Relaxed structures from a DFT study of CH3CH2CH2C adsorbed on Al/Ni-terminated NiAl(110)

They can include metastable forms and reference structures, such as a clean host or a free molecule. Learned potentials proposed many of the starting structures, and made any amorphous part.

A slab (Al32C4H7Ni32), relaxed in rev-vdW-DF2 with the first 32 atoms held:
75
Lattice="9.9787 0 0 -3.3262 9.408 0 0 0 25" pbc="T T F"
Ni 0 0 6
Al 2.495 0 6
Ni 4.989 0 6
Al 7.484 0 6
Al -0.832 2.352 6
Ni 1.663 2.352 6
Al 4.158 2.352 6
Ni 6.652 2.352 6
Ni -1.663 4.704 6
Al 0.832 4.704 6
Ni 3.326 4.704 6
Al 5.821 4.704 6
Al -2.495 7.056 6
Ni 0 7.056 6
Al 2.495 7.056 6
Ni 4.989 7.056 6
Al 0.832 1.176 8.037
Ni 3.326 1.176 8.037
Al 5.821 1.176 8.037
Ni 8.316 1.176 8.037
Ni 0 3.528 8.037
Al 2.495 3.528 8.037
Ni 4.989 3.528 8.037
Al 7.484 3.528 8.037
Al -0.832 5.88 8.037
Ni 1.663 5.88 8.037
Al 4.158 5.88 8.037
Ni 6.653 5.88 8.037
Ni -1.663 8.232 8.037
Al 0.832 8.232 8.037
Ni 3.326 8.232 8.037
Al 5.821 8.232 8.037
Al 2.496 0 10.039
Ni 9.968 0.006 10.023
Al 4.155 2.345 10.05
Ni 1.653 2.359 10.021
Al 9.141 2.356 10.04
Ni 3.347 4.715 10.047
Ni 0.015 7.048 10.022
Al 2.504 7.05 10.041
Al -2.488 7.063 10.046
Ni 1.677 9.399 10.024
Ni 6.658 2.374 10.05
Al 0.832 4.703 10.064
Al 5.821 4.702 10.107
Ni 8.292 4.69 10.057
Ni 4.987 7.03 10.051
Al 4.159 9.406 10.066
Ni 3.304 1.143 11.971
Ni 8.305 1.227 11.979
Ni -0.054 3.521 11.975
Ni 1.719 5.885 11.98
Ni 3.341 8.177 11.98
Ni -1.637 8.266 11.97
Ni 6.813 6.103 12.146
Al 5.827 1.099 12.168
Al 0.822 1.183 12.166
Ni 4.83 3.302 12.153
Al 2.421 3.506 12.166
Al 7.41 3.576 12.188
Al 4.23 5.828 12.178
Al -0.758 5.902 12.161
Al 0.844 8.224 12.168
Al 5.819 8.303 12.171
C 5.822 4.707 13.076
C 5.757 4.68 14.611
H 7.642 3.663 14.924
H 5.12 3.834 14.933
H 7.741 5.425 15.033
H 5.253 5.593 14.985
C 7.115 4.559 15.312
C 6.989 4.46 16.829
H 6.391 3.583 17.121
H 6.495 5.353 17.243
H 7.975 4.37 17.306

A slab (Al32C4H7Ni32), relaxed in rev-vdW-DF2 with the first 32 atoms held:
75
Lattice="9.9787 0 0 -3.3262 9.408 0 0 0 25" pbc="T T F"
Ni 0 0 6
Al 2.495 0 6
Ni 4.989 0 6
Al 7.484 0 6
Al -0.832 2.352 6
Ni 1.663 2.352 6
Al 4.158 2.352 6
Ni 6.652 2.352 6
Ni -1.663 4.704 6
Al 0.832 4.704 6
Ni 3.326 4.704 6
Al 5.821 4.704 6
Al -2.495 7.056 6
Ni 0 7.056 6
Al 2.495 7.056 6
Ni 4.989 7.056 6
Al 0.832 1.176 8.037
Ni 3.326 1.176 8.037
Al 5.821 1.176 8.037
Ni 8.316 1.176 8.037
Ni 0 3.528 8.037
Al 2.495 3.528 8.037
Ni 4.989 3.528 8.037
Al 7.484 3.528 8.037
Al -0.832 5.88 8.037
Ni 1.663 5.88 8.037
Al 4.158 5.88 8.037
Ni 6.653 5.88 8.037
Ni -1.663 8.232 8.037
Al 0.832 8.232 8.037
Ni 3.326 8.232 8.037
Al 5.821 8.232 8.037
Al 2.501 0.007 10.046
Ni 6.666 2.343 10.024
Ni 1.652 2.359 10.023
Al 4.159 2.353 10.039
Al 0.825 4.708 10.041
Ni 3.316 4.712 10.021
Ni 5.009 7.067 10.047
Ni 1.678 9.401 10.022
Al 4.167 9.402 10.04
Al -0.83 2.351 10.066
Ni -1.658 4.726 10.051
Al 5.818 4.698 10.05
Ni -0.024 7.042 10.057
Al -2.495 7.054 10.107
Al 2.495 7.056 10.065
Ni 6.65 9.383 10.05
Ni 8.33 1.121 11.98
Ni 3.352 1.21 11.97
Ni 4.967 3.495 11.971
Ni -0.011 3.579 11.98
Ni 1.608 5.873 11.976
Ni 3.381 8.237 11.979
Ni -1.504 8.456 12.145
Al 0.829 1.248 12.171
Al 5.833 1.168 12.169
Al 2.485 3.535 12.166
Al 7.49 3.451 12.167
Ni 6.492 5.655 12.153
Al -0.906 5.928 12.191
Al 4.084 5.859 12.167
Al 5.893 8.18 12.176
Al 0.905 8.254 12.16
C -2.493 7.059 13.076
C 7.414 7.04 14.611
H 6.832 6.157 14.938
H -0.622 6.149 14.953
H -0.634 7.915 15.025
H 6.848 7.921 14.974
C -1.205 7.017 15.32
C -1.336 6.944 16.839
H -1.876 6.036 17.148
H -1.89 7.811 17.229
H -0.349 6.93 17.323

A slab (Al32C4H7Ni32), relaxed in rev-vdW-DF2 with the first 32 atoms held:
75
Lattice="9.9787 0 0 -3.3262 9.408 0 0 0 25" pbc="T T F"
Ni 0 0 6
Al 2.495 0 6
Ni 4.989 0 6
Al 7.484 0 6
Al -0.832 2.352 6
Ni 1.663 2.352 6
Al 4.158 2.352 6
Ni 6.652 2.352 6
Ni -1.663 4.704 6
Al 0.832 4.704 6
Ni 3.326 4.704 6
Al 5.821 4.704 6
Al -2.495 7.056 6
Ni 0 7.056 6
Al 2.495 7.056 6
Ni 4.989 7.056 6
Al 0.832 1.176 8.037
Ni 3.326 1.176 8.037
Al 5.821 1.176 8.037
Ni 8.316 1.176 8.037
Ni 0 3.528 8.037
Al 2.495 3.528 8.037
Ni 4.989 3.528 8.037
Al 7.484 3.528 8.037
Al -0.832 5.88 8.037
Ni 1.663 5.88 8.037
Al 4.158 5.88 8.037
Ni 6.653 5.88 8.037
Ni -1.663 8.232 8.037
Al 0.832 8.232 8.037
Ni 3.326 8.232 8.037
Al 5.821 8.232 8.037
Ni 4.979 0.007 10.023
Al 7.486 0 10.039
Al 9.144 2.345 10.05
Al 4.151 2.356 10.04
Ni 6.642 2.36 10.021
Ni -1.643 4.715 10.047
Al -2.486 7.05 10.04
Ni 5.004 7.048 10.022
Al 2.501 7.063 10.047
Ni -3.312 9.399 10.024
Ni 1.669 2.374 10.051
Al 0.831 4.702 10.107
Ni 3.302 4.69 10.057
Al 5.821 4.704 10.065
Ni -0.003 7.031 10.051
Al -0.83 9.406 10.066
Ni 8.293 1.143 11.971
Ni 3.315 1.227 11.98
Ni 4.935 3.521 11.976
Ni 6.707 5.885 11.979
Ni -1.649 8.177 11.98
Ni 3.352 8.266 11.97
Ni 1.822 6.104 12.147
Al 0.837 1.099 12.167
Al 5.811 1.183 12.166
Ni -0.161 3.302 12.152
Al 7.41 3.506 12.166
Al 2.42 3.576 12.19
Al -0.76 5.828 12.177
Al 4.231 5.902 12.161
Al 5.833 8.224 12.168
Al 0.829 8.304 12.171
C 0.832 4.706 13.076
C 0.762 4.679 14.61
H 0.162 3.805 14.931
H 2.689 3.75 14.938
H 2.707 5.515 15.035
H 0.213 5.568 14.98
C 2.12 4.623 15.318
C 1.99 4.529 16.835
H 1.436 3.624 17.131
H 1.45 5.399 17.239
H 2.977 4.492 17.318

A slab (Al32C4H7Ni32), relaxed in rev-vdW-DF2 with the first 32 atoms held:
75
Lattice="9.9787 0 0 -3.3262 9.408 0 0 0 25" pbc="T T F"
Ni 0 0 6
Al 2.495 0 6
Ni 4.989 0 6
Al 7.484 0 6
Al -0.832 2.352 6
Ni 1.663 2.352 6
Al 4.158 2.352 6
Ni 6.652 2.352 6
Ni -1.663 4.704 6
Al 0.832 4.704 6
Ni 3.326 4.704 6
Al 5.821 4.704 6
Al -2.495 7.056 6
Ni 0 7.056 6
Al 2.495 7.056 6
Ni 4.989 7.056 6
Al 0.832 1.176 8.037
Ni 3.326 1.176 8.037
Al 5.821 1.176 8.037
Ni 8.316 1.176 8.037
Ni 0 3.528 8.037
Al 2.495 3.528 8.037
Ni 4.989 3.528 8.037
Al 7.484 3.528 8.037
Al -0.832 5.88 8.037
Ni 1.663 5.88 8.037
Al 4.158 5.88 8.037
Ni 6.653 5.88 8.037
Ni -1.663 8.232 8.037
Al 0.832 8.232 8.037
Ni 3.326 8.232 8.037
Al 5.821 8.232 8.037
Ni 1.674 2.344 10.021
Al 4.165 2.348 10.041
Al -0.828 2.358 10.05
Al 0.83 4.703 10.039
Ni 3.337 4.697 10.023
Ni 8.302 4.713 10.024
Al 2.489 7.049 10.046
Ni -0.014 7.063 10.022
Al 7.475 7.062 10.04
Ni 6.633 9.397 10.047
Al 2.495 0 10.065
Ni 5.014 0.014 10.057
Al 7.484 0.002 10.107
Ni 6.647 2.329 10.051
Al 5.82 4.705 10.066
Ni 4.993 7.081 10.05
Ni 3.381 1.182 11.976
Ni 5.001 3.476 11.98
Ni 0.023 3.561 11.971
Ni 1.638 5.845 11.969
Ni 6.638 5.935 11.98
Ni -1.718 8.226 11.98
Ni 3.169 8.007 12.145
Al 5.895 1.127 12.191
Al 0.906 1.197 12.167
Ni 8.477 1.401 12.152
Al 2.505 3.52 12.167
Al 7.479 3.605 12.167
Al 4.161 5.808 12.171
Al -0.843 5.888 12.169
Al 0.759 8.21 12.16
Al 5.749 8.284 12.176
C 4.157 9.405 13.076
C 7.556 0.019 14.61
H 8.111 0.92 14.936
H 5.586 0.847 14.955
H 2.329 8.491 15.027
H 4.824 8.565 14.973
C 2.872 9.407 15.322
C 6.328 0.077 16.84
H 6.838 1.003 17.147
H 3.585 8.637 17.23
H 5.342 0.058 17.326
